Relaxed structures: P6222 NbSi2(10-10) on P4/nmm CaHCl(001)

4 cells of NbSi2(10-10) on 9 of CaHCl(001), with [1-213] along [120]; the film is strained by +4.7% and −1.0% in the plane and −0.5% along its normal. The learned potential PET-MAD placed the film on the substrate, for up to three pairs of terminations. DFT then relaxed up to 6 Å on each side of the interface, with the rest of the substrate held and the rest of the film rigid, and the same atoms of each slab alone.

The interface (54 Ca, 54 Cl, 54 H, 36 Nb and 72 Si atoms), relaxed in r2SCAN+rVV10:
270
Lattice="3.8077 7.6155 0 -15.231 3.8077 0 0 0 46.08" pbc="T T F"
Cl -13.326 3.813 6.916
Cl -9.518 3.813 6.916
Cl -5.71 3.814 6.916
Cl -1.903 3.813 6.916
Cl 1.905 3.814 6.916
Cl -9.518 7.621 6.916
Cl -5.71 7.621 6.916
Cl -1.902 7.621 6.916
Cl 1.905 7.621 6.916
Ca -7.614 1.907 8.064
Ca -3.806 1.907 8.064
Ca 0.002 1.907 8.064
Ca -11.421 5.715 8.064
Ca -7.614 5.715 8.064
Ca -3.806 5.715 8.064
Ca 0.002 5.715 8.064
Ca -11.421 9.522 8.064
Ca -7.614 9.522 8.064
H -0.001 0.002 9.373
H -5.713 1.907 9.373
H -1.905 1.907 9.373
H -11.425 3.809 9.373
H -7.617 3.809 9.373
H -3.809 3.809 9.373
H -0.001 3.809 9.373
H -13.329 5.715 9.373
H -9.521 5.715 9.373
H -5.713 5.715 9.373
H -1.905 5.715 9.373
H 1.902 5.715 9.373
H -11.425 7.617 9.373
H -7.617 7.617 9.373
H -3.809 7.617 9.373
H -0.001 7.617 9.373
H -9.521 9.523 9.373
H -5.713 9.523 9.373
Ca -13.33 3.811 10.685
Ca -9.522 3.81 10.685
Ca -5.714 3.811 10.685
Ca -1.906 3.811 10.685
Ca 1.901 3.81 10.685
Ca -9.522 7.618 10.685
Ca -5.714 7.618 10.685
Ca -1.906 7.618 10.685
Ca 1.901 7.618 10.685
Cl -7.615 1.904 11.744
Cl -3.808 1.904 11.744
Cl 0 1.904 11.744
Cl -11.423 5.712 11.744
Cl -7.615 5.712 11.744
Cl -3.808 5.712 11.744
Cl 0 5.712 11.744
Cl -11.423 9.519 11.744
Cl -7.615 9.519 11.744
Cl -13.327 3.808 13.788
Cl -9.519 3.808 13.788
Cl -5.712 3.808 13.788
Cl -1.904 3.808 13.788
Cl 1.904 3.808 13.788
Cl -9.519 7.615 13.788
Cl -5.712 7.615 13.788
Cl -1.904 7.615 13.788
Cl 1.904 7.615 13.788
Ca -7.615 1.904 14.847
Ca -3.808 1.904 14.847
Ca 0 1.904 14.847
Ca -11.423 5.712 14.847
Ca -7.615 5.712 14.847
Ca -3.808 5.712 14.847
Ca 0 5.712 14.847
Ca -11.423 9.519 14.847
Ca -7.615 9.519 14.847
H 0 0 16.17
H -5.712 1.904 16.17
H -1.904 1.904 16.17
H -11.423 3.808 16.17
H -7.615 3.808 16.17
H -3.808 3.808 16.17
H 0 3.808 16.17
H -13.327 5.712 16.17
H -9.519 5.712 16.17
H -5.712 5.712 16.17
H -1.904 5.712 16.17
H 1.904 5.712 16.17
H -11.423 7.615 16.17
H -7.615 7.615 16.17
H -3.808 7.615 16.17
H 0 7.615 16.17
H -9.519 9.519 16.17
H -5.712 9.519 16.17
Ca -13.327 3.808 17.492
Ca -9.519 3.808 17.492
Ca -5.712 3.808 17.492
Ca -1.904 3.808 17.492
Ca 1.904 3.808 17.492
Ca -9.519 7.615 17.492
Ca -5.712 7.615 17.492
Ca -1.904 7.615 17.492
Ca 1.904 7.615 17.492
Cl -7.615 1.904 18.552
Cl -3.808 1.904 18.552
Cl 0 1.904 18.552
Cl -11.423 5.712 18.552
Cl -7.615 5.712 18.552
Cl -3.808 5.712 18.552
Cl 0 5.712 18.552
Cl -11.423 9.519 18.552
Cl -7.615 9.519 18.552
Cl -13.327 3.808 20.596
Cl -9.519 3.808 20.596
Cl -5.712 3.808 20.596
Cl -1.904 3.808 20.596
Cl 1.904 3.808 20.596
Cl -9.519 7.615 20.596
Cl -5.712 7.615 20.596
Cl -1.904 7.615 20.596
Cl 1.904 7.615 20.596
Ca -7.622 5.72 21.634
Ca -3.808 5.708 21.636
Ca -7.62 9.531 21.641
Ca -3.807 9.518 21.628
Ca -3.799 1.892 21.668
Ca 0.005 1.905 21.659
Ca -11.437 5.727 21.656
Ca 0.004 5.701 21.671
Ca -11.43 9.529 21.666
H -5.714 1.894 22.914
H -7.623 3.812 22.909
H -3.795 3.801 22.936
H -9.543 5.727 22.92
H -5.717 5.718 22.919
H -7.62 7.638 22.926
H -3.812 7.612 22.931
H -5.714 9.526 22.93
H 0 0.026 23.013
H -1.852 1.895 23.016
H -11.439 3.834 22.958
H 0.008 3.775 23.028
H -13.351 5.725 23.024
H -1.903 5.694 22.95
H 1.906 5.707 22.999
H -11.444 7.64 22.968
H 0.015 7.589 22.953
H -9.532 9.544 22.955
Ca -9.515 3.823 24.205
Ca -5.725 3.808 24.195
Ca -9.523 7.636 24.229
Ca -5.715 7.621 24.216
Ca -1.918 7.605 24.23
Ca -13.319 3.81 24.303
Ca -1.921 3.818 24.285
Ca 1.902 7.592 24.319
Ca 1.915 3.828 24.355
Cl -7.665 5.722 25.243
Cl -7.575 1.932 25.287
Cl -3.837 1.869 25.262
Cl -3.851 5.684 25.298
Cl -7.606 9.541 25.313
Cl -0.052 5.716 25.402
Cl -11.375 5.782 25.391
Cl -11.393 9.537 25.447
Cl 0.074 1.843 25.706
Si -9.101 2.296 28.171
Si -8.073 7.84 28.214
Si -3.36 3.036 28.292
Si -11.048 3.977 28.287
Si 1.58 3.964 28.256
Si -6.431 5.057 28.251
Si -2.783 6.91 28.263
Si 2.049 7.727 28.349
Nb 0.29 1.736 28.807
Nb -10.129 6.372 28.915
Nb -0.579 8.351 28.947
Nb -5.454 7.41 28.964
Si -3.985 5.14 29.284
Si 0.789 6.036 29.319
Si -5.908 2.774 29.42
Si -13.245 3.6 29.366
Si -8.525 4.434 29.37
Si -1.265 3.66 29.461
Si -11.717 8.289 29.52
Si -7.046 9.42 29.7
Si -12.568 5.95 30.023
Si -2.962 8.127 30.228
Si -1.969 1.426 30.264
Si -7.873 6.728 30.278
Nb -1.498 5.913 30.805
Nb 3.312 6.838 30.782
Nb -9.382 8.923 30.806
Nb -8.381 2.309 30.906
Nb 1.135 4.085 30.933
Nb -6.21 4.898 30.934
Nb -3.629 3.193 30.973
Nb -10.99 4.052 30.959
Si 0.32 1.662 31.587
Si -10.171 6.47 31.618
Si -5.402 7.405 31.597
Si -0.639 8.344 31.611
Si 0.824 6.358 32.248
Si -5.919 2.712 32.327
Si -13.444 3.514 32.254
Si -1.165 3.696 32.295
Si -8.687 4.492 32.323
Si -3.921 5.436 32.297
Si -11.654 8.451 32.285
Si -6.862 9.407 32.334
Nb -2.074 1.203 32.924
Nb -12.545 5.976 32.899
Nb -7.781 6.949 32.927
Nb -3.024 7.883 32.905
Si -8.413 2.243 33.62
Si -3.653 3.195 33.62
Si -10.961 4.009 33.617
Si 1.106 4.146 33.62
Si -6.202 4.96 33.617
Si -1.442 5.912 33.617
Si 3.318 6.864 33.617
Si -9.365 8.906 33.62
Si 0.306 1.698 34.239
Si -10.165 6.458 34.239
Si -5.405 7.41 34.239
Si -0.646 8.361 34.239
Nb -5.969 2.721 35.003
Nb -13.408 3.532 35.004
Nb -1.21 3.673 35.003
Nb -8.648 4.484 35.004
Nb -3.889 5.436 35.004
Nb 0.871 6.388 35.004
Nb -11.681 8.433 35.003
Nb -6.921 9.385 35.003
Si -2.074 1.222 35.736
Si -12.545 5.982 35.736
Si -7.786 6.934 35.736
Si -3.026 7.886 35.736
Si -8.31 2.276 36.413
Si -3.55 3.227 36.413
Si -11.061 3.979 36.41
Si 1.209 4.179 36.413
Si -6.302 4.931 36.41
Si -1.542 5.883 36.41
Si 3.218 6.835 36.41
Si -9.262 8.939 36.413
Nb 0.305 1.7 36.983
Nb -10.167 6.46 36.983
Nb -5.407 7.412 36.983
Nb -0.647 8.364 36.983
Si -6.065 2.667 37.831
Si -13.312 3.588 37.833
Si -1.305 3.619 37.831
Si -8.553 4.54 37.833
Si -3.793 5.492 37.833
Si 0.967 6.444 37.833
Si -11.776 8.379 37.831
Si -7.017 9.331 37.831
Si -2.072 1.228 38.332
Si -12.544 5.988 38.332
Si -7.784 6.94 38.332
Si -3.024 7.892 38.332
Nb -8.471 2.209 39.023
Nb -3.712 3.161 39.023
Nb -10.907 4.051 39.02
Nb 1.048 4.113 39.023
Nb -6.148 5.003 39.02
Nb -1.388 5.955 39.02
Nb 3.372 6.907 39.02
Nb -9.423 8.872 39.023
Si 0.332 1.693 39.662
Si -10.139 6.452 39.662
Si -5.38 7.404 39.662
Si -0.62 8.356 39.662

The strained slab of P6222 NbSi2(10-10) alone (36 Nb and 72 Si atoms), relaxed in r2SCAN+rVV10:
108
Lattice="3.8077 7.6155 0 -15.231 3.8077 0 0 0 25.6" pbc="T T F"
Si -10.185 4.075 6.969
Si -6.02 5.017 7.019
Si -8.428 2.279 7.059
Si -4.246 3.231 7.1
Si -2.772 7.048 7.105
Si -8.082 7.996 7.141
Si 1.464 3.994 7.2
Si 2.018 7.807 7.254
Nb 0.302 1.775 7.828
Nb -10.104 6.478 7.862
Nb -5.41 7.476 7.881
Nb -0.625 8.435 7.891
Si -6.291 2.736 8.244
Si 0.767 6.099 8.249
Si -6.895 9.654 8.317
Si -1.143 3.752 8.402
Si -3.876 5.345 8.352
Si -11.737 8.388 8.426
Si -13.409 3.683 8.568
Si -8.51 4.583 8.57
Si -12.552 6.033 8.953
Si -1.983 1.516 9.146
Si -7.804 6.851 9.17
Si -2.982 8.086 9.191
Nb -1.476 5.953 9.723
Nb 3.247 6.904 9.734
Nb -9.365 8.96 9.73
Nb -8.415 2.324 9.829
Nb -3.64 3.249 9.843
Nb -11.01 4.107 9.815
Nb -6.206 4.968 9.797
Nb 1.173 4.149 9.889
Si 0.314 1.729 10.518
Si -10.173 6.527 10.545
Si -5.414 7.455 10.532
Si -0.651 8.405 10.532
Si -5.922 2.782 11.229
Si -13.45 3.565 11.203
Si -1.169 3.746 11.205
Si -3.926 5.477 11.225
Si 0.823 6.424 11.181
Si -11.645 8.504 11.195
Si -6.913 9.458 11.21
Si -8.713 4.531 11.254
Nb -2.083 1.266 11.826
Nb -12.551 6.034 11.829
Nb -7.791 6.991 11.829
Nb -3.039 7.937 11.838
Si -8.424 2.294 12.538
Si -3.664 3.246 12.538
Si -10.972 4.06 12.535
Si 1.096 4.198 12.538
Si -6.213 5.012 12.535
Si -1.453 5.964 12.535
Si 3.307 6.916 12.535
Si -9.376 8.957 12.538
Si 0.295 1.749 13.156
Si -10.176 6.509 13.156
Si -5.416 7.461 13.156
Si -0.657 8.413 13.156
Nb -5.98 2.773 13.92
Nb -13.419 3.584 13.921
Nb -1.22 3.725 13.92
Nb -8.659 4.536 13.921
Nb -3.899 5.488 13.921
Nb 0.86 6.44 13.921
Nb -11.692 8.485 13.92
Nb -6.932 9.437 13.92
Si -2.085 1.273 14.654
Si -12.556 6.033 14.654
Si -7.796 6.985 14.654
Si -3.037 7.937 14.654
Si -8.321 2.327 15.33
Si -3.561 3.279 15.33
Si -11.072 4.031 15.328
Si 1.198 4.231 15.33
Si -6.312 4.983 15.328
Si -1.553 5.935 15.328
Si 3.207 6.887 15.328
Si -9.273 8.99 15.33
Nb 0.294 1.752 15.9
Nb -10.177 6.511 15.9
Nb -5.418 7.463 15.9
Nb -0.658 8.415 15.9
Si -6.076 2.719 16.749
Si -1.316 3.671 16.749
Si -11.787 8.43 16.749
Si -7.028 9.382 16.749
Si -13.323 3.639 16.75
Si -8.563 4.591 16.75
Si -3.804 5.543 16.75
Si 0.956 6.495 16.75
Si -2.083 1.28 17.25
Si -12.555 6.039 17.25
Si -7.795 6.992 17.25
Si -3.035 7.943 17.25
Nb -8.482 2.26 17.941
Nb -3.723 3.212 17.941
Nb -10.918 4.102 17.937
Nb 1.037 4.164 17.941
Nb -6.159 5.054 17.937
Nb -1.399 6.006 17.937
Nb 3.361 6.958 17.937
Nb -9.434 8.924 17.941
Si 0.321 1.744 18.58
Si -10.15 6.504 18.58
Si -5.39 7.456 18.58
Si -0.631 8.408 18.58
